Relaxed structures from a DFT study of CHCCHCHCC adsorbed on Mo(110)

They can include metastable forms and reference structures, such as a clean host or a free molecule. Learned potentials proposed many of the starting structures, and made any amorphous part.

A slab (C6H3Mo64), relaxed in rev-vdW-DF2 with the first 32 atoms held:
73
Lattice="10.9074 0 0 -3.6358 10.2836 0 0 0 22.5" pbc="T T F"
Mo 0 0 6
Mo 2.727 0 6
Mo 5.454 0 6
Mo 8.181 0 6
Mo -0.909 2.571 6
Mo 1.818 2.571 6
Mo 4.545 2.571 6
Mo 7.272 2.571 6
Mo -1.818 5.142 6
Mo 0.909 5.142 6
Mo 3.636 5.142 6
Mo 6.363 5.142 6
Mo -2.727 7.713 6
Mo 0 7.713 6
Mo 2.727 7.713 6
Mo 5.454 7.713 6
Mo 0.909 1.285 8.226
Mo 3.636 1.285 8.226
Mo 6.363 1.285 8.226
Mo 9.089 1.285 8.226
Mo 0 3.856 8.226
Mo 2.727 3.856 8.226
Mo 5.454 3.856 8.226
Mo 8.181 3.856 8.226
Mo -0.909 6.427 8.226
Mo 1.818 6.427 8.226
Mo 4.545 6.427 8.226
Mo 7.272 6.427 8.226
Mo -1.818 8.998 8.226
Mo 0.909 8.998 8.226
Mo 3.636 8.998 8.226
Mo 6.363 8.998 8.226
Mo 8.196 0.019 10.437
Mo 4.527 2.551 10.436
Mo 0.897 5.121 10.437
Mo -2.713 7.737 10.435
Mo 0.003 0.008 10.467
Mo 1.812 2.565 10.467
Mo 7.262 2.573 10.486
Mo 9.993 2.575 10.471
Mo 3.622 5.123 10.457
Mo 6.372 5.135 10.455
Mo 9.085 5.151 10.486
Mo 0.009 7.702 10.484
Mo 2.721 7.718 10.461
Mo 5.467 7.733 10.457
Mo -0.903 10.28 10.47
Mo 1.831 10.279 10.484
Mo 0.909 1.286 12.6
Mo 3.653 1.287 12.594
Mo 6.362 1.287 12.6
Mo 9.082 1.267 12.613
Mo 2.701 3.847 12.599
Mo 0.016 3.871 12.612
Mo 5.425 3.861 12.64
Mo -0.909 6.429 12.599
Mo 4.535 6.435 12.575
Mo 7.259 6.455 12.639
Mo -1.812 8.982 12.594
Mo 6.363 9.028 12.598
Mo 8.228 3.823 12.745
Mo 1.838 6.415 12.677
Mo 0.914 8.995 12.678
Mo 3.655 8.986 12.676
C 6.89 4.772 13.961
C 5.754 5.579 14.222
C 3.382 7.253 14.247
C 2.203 8.083 14.205
H 1.768 8.387 15.175
C 5.145 6.014 15.474
C 4.027 6.801 15.481
H 5.6 5.696 16.418
H 3.59 7.112 16.438

A slab (C6H3Mo64), relaxed in rev-vdW-DF2 with the first 32 atoms held:
73
Lattice="10.9074 0 0 -3.6358 10.2836 0 0 0 22.5" pbc="T T F"
Mo 0 0 6
Mo 2.727 0 6
Mo 5.454 0 6
Mo 8.181 0 6
Mo -0.909 2.571 6
Mo 1.818 2.571 6
Mo 4.545 2.571 6
Mo 7.272 2.571 6
Mo -1.818 5.142 6
Mo 0.909 5.142 6
Mo 3.636 5.142 6
Mo 6.363 5.142 6
Mo -2.727 7.713 6
Mo 0 7.713 6
Mo 2.727 7.713 6
Mo 5.454 7.713 6
Mo 0.909 1.285 8.226
Mo 3.636 1.285 8.226
Mo 6.363 1.285 8.226
Mo 9.089 1.285 8.226
Mo 0 3.856 8.226
Mo 2.727 3.856 8.226
Mo 5.454 3.856 8.226
Mo 8.181 3.856 8.226
Mo -0.909 6.427 8.226
Mo 1.818 6.427 8.226
Mo 4.545 6.427 8.226
Mo 7.272 6.427 8.226
Mo -1.818 8.998 8.226
Mo 0.909 8.998 8.226
Mo 3.636 8.998 8.226
Mo 6.363 8.998 8.226
Mo 8.193 0.015 10.446
Mo 1.816 2.543 10.45
Mo 7.286 2.562 10.445
Mo 0.885 5.127 10.427
Mo 6.369 5.148 10.447
Mo -0.911 10.267 10.437
Mo 5.453 0.002 10.496
Mo -0.908 2.572 10.455
Mo 4.535 2.568 10.466
Mo -1.817 5.146 10.456
Mo 3.62 5.147 10.486
Mo 0.007 7.717 10.472
Mo 2.733 7.711 10.487
Mo 5.44 7.723 10.486
Mo 8.178 7.714 10.463
Mo 7.264 10.279 10.476
Mo 0.91 1.312 12.576
Mo 6.438 1.258 12.627
Mo 9.068 1.27 12.606
Mo 5.583 3.793 12.58
Mo 0.003 3.898 12.602
Mo 8.216 3.859 12.604
Mo 2.6 3.954 12.637
Mo 7.309 6.431 12.6
Mo -0.933 6.457 12.615
Mo -1.78 9.032 12.596
Mo 6.372 8.987 12.597
Mo 3.678 1.389 12.719
Mo 1.736 6.496 12.663
Mo 3.636 9.014 12.673
Mo 0.887 9.067 12.675
Mo 4.593 6.365 12.766
C 4.093 2.97 13.954
C 4.035 4.35 14.193
C 3.18 7.221 14.17
C 2.134 8.18 14.22
C 4.583 5.355 15.053
C 4.152 6.692 15.09
H 1.756 8.477 15.213
H 5.421 5.075 15.701
H 4.677 7.38 15.761

A slab (C6H3Mo64), relaxed in rev-vdW-DF2 with the first 32 atoms held:
73
Lattice="10.9074 0 0 -3.6358 10.2836 0 0 0 22.5" pbc="T T F"
Mo 0 0 6
Mo 2.727 0 6
Mo 5.454 0 6
Mo 8.181 0 6
Mo -0.909 2.571 6
Mo 1.818 2.571 6
Mo 4.545 2.571 6
Mo 7.272 2.571 6
Mo -1.818 5.142 6
Mo 0.909 5.142 6
Mo 3.636 5.142 6
Mo 6.363 5.142 6
Mo -2.727 7.713 6
Mo 0 7.713 6
Mo 2.727 7.713 6
Mo 5.454 7.713 6
Mo 0.909 1.285 8.226
Mo 3.636 1.285 8.226
Mo 6.363 1.285 8.226
Mo 9.089 1.285 8.226
Mo 0 3.856 8.226
Mo 2.727 3.856 8.226
Mo 5.454 3.856 8.226
Mo 8.181 3.856 8.226
Mo -0.909 6.427 8.226
Mo 1.818 6.427 8.226
Mo 4.545 6.427 8.226
Mo 7.272 6.427 8.226
Mo -1.818 8.998 8.226
Mo 0.909 8.998 8.226
Mo 3.636 8.998 8.226
Mo 6.363 8.998 8.226
Mo 0.018 0.008 10.438
Mo -0.895 2.558 10.443
Mo 4.54 2.556 10.449
Mo 3.616 5.124 10.427
Mo -1.814 5.155 10.446
Mo 1.818 10.276 10.449
Mo 1.819 2.571 10.456
Mo 7.261 2.57 10.477
Mo 0.91 5.149 10.455
Mo 6.349 5.144 10.498
Mo -0.004 7.716 10.457
Mo 2.729 7.718 10.473
Mo 5.461 7.708 10.478
Mo 8.165 7.72 10.482
Mo -0.913 10.277 10.472
Mo 4.545 10.282 10.488
Mo 9.164 1.24 12.613
Mo 0.897 1.272 12.598
Mo 3.627 1.314 12.579
Mo 0.024 3.843 12.611
Mo 8.343 3.76 12.609
Mo 2.742 3.886 12.597
Mo -0.893 6.426 12.6
Mo 1.792 6.448 12.599
Mo 4.449 6.481 12.635
Mo -1.787 8.98 12.599
Mo 0.916 9.036 12.61
Mo 6.371 9.017 12.638
Mo 6.402 1.4 12.677
Mo 5.342 3.915 12.669
Mo 3.537 9.121 12.726
Mo 7.31 6.332 12.79
C 4.839 8.191 13.968
C 6.829 3.064 14.118
C 6.832 4.513 14.106
C 5.827 7.25 14.195
H 6.859 2.567 15.102
C 7.3 5.481 15.067
C 6.797 6.787 15.133
H 8.128 5.207 15.729
H 7.265 7.5 15.82
